Relaxed point defects in TiO2N4B4 (P3)

Each is one defect in a periodic cell, named by the atoms that it adds and removes. Nearby atoms may have rearranged, and its site needn't be the most stable one. Unless it was free, the lattice is the bulk crystal's, which may come from another functional.

One N vacancy (B48N47O24Ti12), relaxed in r2SCAN:
131
Lattice="-10.0518 0 0 5.0259 -8.7051 0 -15.0777 8.7051 15.2917" pbc="T T T"
Ti -2.839 -4.376 0.026
Ti 2.186 -4.374 0.025
Ti -5.352 -0.022 0.028
Ti -0.328 -0.023 0.006
Ti -5.354 -5.823 0.056
Ti -0.326 -5.826 0.068
Ti -7.866 -1.471 0.068
Ti -2.84 -1.474 0.07
O -6.211 -7.279 0.924
O -1.196 -7.279 0.932
O -3.664 -5.85 0.926
O 1.366 -5.845 0.938
O -6.178 -4.355 0.933
O -1.156 -4.351 0.937
O -8.73 -2.925 0.935
O -3.704 -2.927 0.936
O -6.175 -1.492 0.937
O -1.145 -1.488 0.931
O -8.697 0.006 0.924
O -3.667 0.002 0.938
N -7.418 -5.799 4.228
N -4.906 -5.799 4.227
N -2.392 -5.799 4.228
N 0.12 -5.799 4.226
B -8.675 -5.074 4.22
B -6.162 -5.072 4.221
B -3.649 -5.074 4.22
B -1.136 -5.072 4.221
N -8.675 -3.623 4.232
N -6.162 -3.622 4.234
N -3.649 -3.623 4.232
N -1.136 -3.622 4.234
B -9.931 -2.897 4.221
B -7.418 -2.897 4.222
B -4.905 -2.897 4.22
B -2.393 -2.897 4.222
N -9.931 -1.446 4.228
N -7.419 -1.446 4.226
N -4.905 -1.446 4.227
N -2.393 -1.446 4.226
B -11.188 -0.721 4.22
B -8.675 -0.72 4.221
B -6.162 -0.721 4.22
B -3.649 -0.72 4.221
N -11.188 0.729 4.232
N -8.675 0.731 4.234
N -6.162 0.729 4.231
N -3.649 0.731 4.234
B -12.444 1.456 4.221
B -9.931 1.455 4.222
B -7.418 1.456 4.22
B -4.905 1.455 4.222
B -11.184 -3.617 7.662
B -8.671 -3.617 7.662
B -6.158 -3.617 7.661
B -3.645 -3.617 7.661
N -13.697 -2.166 7.668
N -11.184 -2.166 7.672
N -8.671 -2.166 7.672
N -6.158 -2.166 7.668
B -12.441 -1.441 7.661
B -9.928 -1.442 7.664
B -7.414 -1.441 7.661
B -4.902 -1.441 7.659
N -14.954 0.01 7.668
N -12.441 0.01 7.673
N -9.928 0.01 7.679
N -7.415 0.01 7.673
B -13.698 0.736 7.661
B -11.185 0.735 7.665
B -8.67 0.735 7.666
B -6.158 0.736 7.661
N -16.21 2.186 7.672
N -13.697 2.186 7.672
N -11.184 2.186 7.679
N -8.671 2.186 7.679
B -14.954 2.912 7.662
B -12.441 2.912 7.664
B -9.928 2.913 7.666
B -7.414 2.912 7.664
N -17.466 4.363 7.672
N -14.954 4.363 7.672
N -12.441 4.363 7.672
N -9.928 4.363 7.673
B -13.692 -2.167 11.115
B -11.177 -2.169 11.113
B -8.673 -2.168 11.116
B -6.157 -2.167 11.111
N -16.209 -0.714 11.105
N -13.689 -0.713 11.108
N -11.168 -0.689 11.111
N -8.679 -0.689 11.113
B -14.95 0.012 11.112
B -12.443 0.005 11.123
B -9.923 -0.006 11.12
B -7.404 0.005 11.123
N -17.493 1.457 11.122
N -14.951 1.462 11.097
N -12.408 1.458 11.12
B -16.207 2.192 11.117
B -13.694 2.192 11.113
B -11.194 2.195 11.124
B -8.656 2.193 11.123
N -18.736 3.612 11.112
N -16.209 3.636 11.108
N -13.69 3.635 11.106
N -11.163 3.614 11.112
B -17.459 4.359 11.113
B -14.95 4.362 11.118
B -12.441 4.359 11.112
B -9.923 4.369 11.124
N -19.977 5.809 11.115
N -17.463 5.813 11.096
N -14.951 5.817 11.114
N -12.439 5.813 11.096
O -17.069 -0.047 14.226
O -12.05 -0.046 14.225
O -19.616 1.433 14.205
O -14.591 1.432 14.236
O -17.063 2.903 14.227
O -12.043 2.901 14.226
O -19.583 4.31 14.225
O -14.558 4.306 14.233
O -22.13 5.785 14.234
O -17.104 5.785 14.235
O -14.551 7.249 14.224
O -19.577 7.254 14.233
Ti -17.916 1.429 15.029
Ti -12.892 1.43 15.044
Ti -20.43 5.783 15.039
Ti -15.404 5.781 15.041
